Relaxed crystal structures

Ba3Sc2O5Te (P4/mmm), relaxed in r2SCAN:
{"group": "P4/mmm", "cell": {"a": 4.211, "c": 11.828}, "sites": [["Ba", "1a", 0, 0, 0], ["Ba", "2g", 0, 0, 0.3321], ["Sc", "2h", 0.5, 0.5, 0.1663], ["O", "1c", 0.5, 0.5, 0], ["O", "4i", 0, 0.5, 0.1886], ["Te", "1d", 0.5, 0.5, 0.5]]}
